Relaxed crystal structures

Hf3Bi2N2 (R-3m), relaxed in r2SCAN:
{"group": "R-3m", "cell": {"a": 3.271, "c": 42.481}, "sites": [["Hf", "3a", 0, 0, 0], ["Hf", "6c", 0, 0, 0.3936], ["N", "6c", 0, 0, 0.3035], ["Bi", "6c", 0, 0, 0.119]]}

Hf3Pb2N2 (R-3m), relaxed in r2SCAN:
{"group": "R-3m", "cell": {"a": 3.257, "c": 42.288}, "sites": [["Hf", "3a", 0, 0, 0], ["Hf", "6c", 0, 0, 0.3936], ["N", "6c", 0, 0, 0.3032], ["Pb", "6c", 0, 0, 0.1224]]}

NaHf2NS2 (P-3m1), relaxed in r2SCAN:
{"group": "P-3m1", "cell": {"a": 3.447, "c": 9.481}, "sites": [["N", "1a", 0, 0, 0], ["Hf", "2d", "1/3", "2/3", 0.1232], ["S", "2d", "1/3", "2/3", 0.7045], ["Na", "1b", 0, 0, 0.5]]}

K2Hf6N3S6 (P-31m), relaxed in r2SCAN:
{"group": "P-31m", "cell": {"a": 5.939, "c": 10.388}, "sites": [["N", "1a", 0, 0, 0], ["N", "2c", "1/3", "2/3", 0], ["Hf", "6k", 0.3337, 0, 0.1163], ["S", "6k", 0.6688, 0, 0.2702], ["K", "2d", "1/3", "2/3", 0.5]]}

Hf3In2N2 (R-3m), relaxed in r2SCAN:
{"group": "R-3m", "cell": {"a": 3.204, "c": 38.688}, "sites": [["Hf", "3a", 0, 0, 0], ["Hf", "6c", 0, 0, 0.4008], ["N", "6c", 0, 0, 0.3001], ["In", "6c", 0, 0, 0.1315]]}

Hf2PbN (P63/mmc), relaxed in r2SCAN:
{"group": "P6_3/mmc", "cell": {"a": 3.3, "c": 14.629}, "sites": [["Hf", "4f", "1/3", "2/3", 0.083], ["Pb", "2d", "1/3", "2/3", 0.75], ["N", "2a", 0, 0, 0]]}

InHf2NS2 (R-3m), relaxed in r2SCAN:
{"group": "R-3m", "cell": {"a": 3.383, "c": 34.46}, "sites": [["N", "3a", 0, 0, 0], ["Hf", "6c", 0, 0, 0.2976], ["S", "6c", 0, 0, 0.4153], ["In", "3b", 0, 0, 0.5]]}

Hf3In2N2 (P-3m1), relaxed in r2SCAN:
{"group": "P-3m1", "cell": {"a": 3.215, "c": 12.915}, "sites": [["Hf", "1a", 0, 0, 0], ["Hf", "2d", "1/3", "2/3", 0.2014], ["In", "2c", 0, 0, 0.39], ["N", "2d", "1/3", "2/3", 0.9007]]}

Hf3Sn2N2 (P-3m1), relaxed in r2SCAN:
{"group": "P-3m1", "cell": {"a": 3.226, "c": 12.86}, "sites": [["Hf", "1a", 0, 0, 0], ["Hf", "2d", "1/3", "2/3", 0.2025], ["Sn", "2c", 0, 0, 0.3861], ["N", "2d", "1/3", "2/3", 0.9018]]}

Hf3Pb2CN (P21/m), relaxed in r2SCAN:
{"group": "P2_1/m", "cell": {"a": 5.721, "b": 3.306, "c": 14.256, "beta": 82.09}, "sites": [["Hf", "2e", 0.7463, 0.25, -0.0002], ["Hf", "2e", 0.0213, 0.25, 0.1767], ["Hf", "2e", 0.477, 0.25, 0.8222], ["C", "2e", 0.3826, 0.25, 0.0955], ["N", "2e", 0.1145, 0.25, 0.9049], ["Pb", "2e", 0.6262, 0.25, 0.3684], ["Pb", "2e", 0.8756, 0.25, 0.6357]]}

Hf3Sn2CN (P21/m), relaxed in r2SCAN:
{"group": "P2_1/m", "cell": {"a": 5.698, "b": 3.284, "c": 12.653, "beta": 89.99}, "sites": [["Hf", "2e", 0.7456, 0.25, -0.0004], ["Hf", "2e", 0.0845, 0.25, 0.2017], ["Hf", "2e", 0.4155, 0.25, 0.7977], ["C", "2e", 0.4155, 0.25, 0.1062], ["N", "2e", 0.0824, 0.25, 0.8955], ["Sn", "2e", 0.7512, 0.25, 0.3867], ["Sn", "2e", 0.7511, 0.25, 0.6145]]}

Hf5In3N3 (R3m), relaxed in r2SCAN:
{"group": "R3m", "cell": {"a": 3.222, "c": 60.988}, "sites": [["In", "3a", 0, 0, 0], ["Hf", "3a", 0, 0, 0.3733], ["N", "3a", 0, 0, 0.7282], ["Hf", "3a", 0, 0, 0.0825], ["N", "3a", 0, 0, 0.4368], ["Hf", "3a", 0, 0, 0.7917], ["In", "3a", 0, 0, 0.165], ["Hf", "3a", 0, 0, 0.872], ["N", "3a", 0, 0, 0.5592], ["Hf", "3a", 0, 0, 0.2463], ["In", "3a", 0, 0, 0.9533]]}

Hf3Tl2CN (P21/m), relaxed in r2SCAN:
{"group": "P2_1/m", "cell": {"a": 5.743, "b": 3.326, "c": 12.692, "beta": 90.12}, "sites": [["Hf", "2e", 0.7462, 0.25, -0.0004], ["Hf", "2e", 0.0831, 0.25, 0.1941], ["Hf", "2e", 0.4147, 0.25, 0.8053], ["C", "2e", 0.416, 0.25, 0.1066], ["N", "2e", 0.0817, 0.25, 0.8936], ["Tl", "2e", 0.7501, 0.25, 0.3889], ["Tl", "2e", 0.7503, 0.25, 0.614]]}

Hf8In4N5 (R-3m), relaxed in r2SCAN:
{"group": "R-3m", "cell": {"a": 3.211, "c": 91.5}, "sites": [["N", "3a", 0, 0, 0], ["Hf", "6c", 0, 0, 0.6804], ["In", "6c", 0, 0, 0.374], ["Hf", "6c", 0, 0, 0.7341], ["N", "6c", 0, 0, 0.0819], ["Hf", "6c", 0, 0, 0.4293], ["N", "6c", 0, 0, 0.7765], ["Hf", "6c", 0, 0, 0.1244], ["In", "6c", 0, 0, 0.4844]]}

Hf8In4N5 (P-6m2), relaxed in r2SCAN:
{"group": "P-6m2", "cell": {"a": 3.217, "c": 30.493}, "sites": [["N", "1a", 0, 0, 0], ["Hf", "2h", "1/3", "2/3", 0.047], ["N", "2i", "2/3", "1/3", 0.0872], ["Hf", "2g", 0, 0, 0.1293], ["In", "2h", "1/3", "2/3", 0.2099], ["Hf", "2g", 0, 0, 0.2906], ["N", "2i", "2/3", "1/3", 0.3319], ["Hf", "2h", "1/3", "2/3", 0.3729], ["In", "2g", 0, 0, 0.4534]]}

Hf8In4N5 (P-3m1), relaxed in r2SCAN:
{"group": "P-3m1", "cell": {"a": 3.227, "c": 30.238}, "sites": [["N", "1a", 0, 0, 0], ["Hf", "2d", "1/3", "2/3", 0.0446], ["N", "2d", "1/3", "2/3", 0.9148], ["Hf", "2c", 0, 0, 0.1275], ["In", "2d", "1/3", "2/3", 0.2084], ["Hf", "2c", 0, 0, 0.2894], ["N", "2d", "1/3", "2/3", 0.6689], ["Hf", "2d", "1/3", "2/3", 0.3723], ["In", "2c", 0, 0, 0.4531]]}
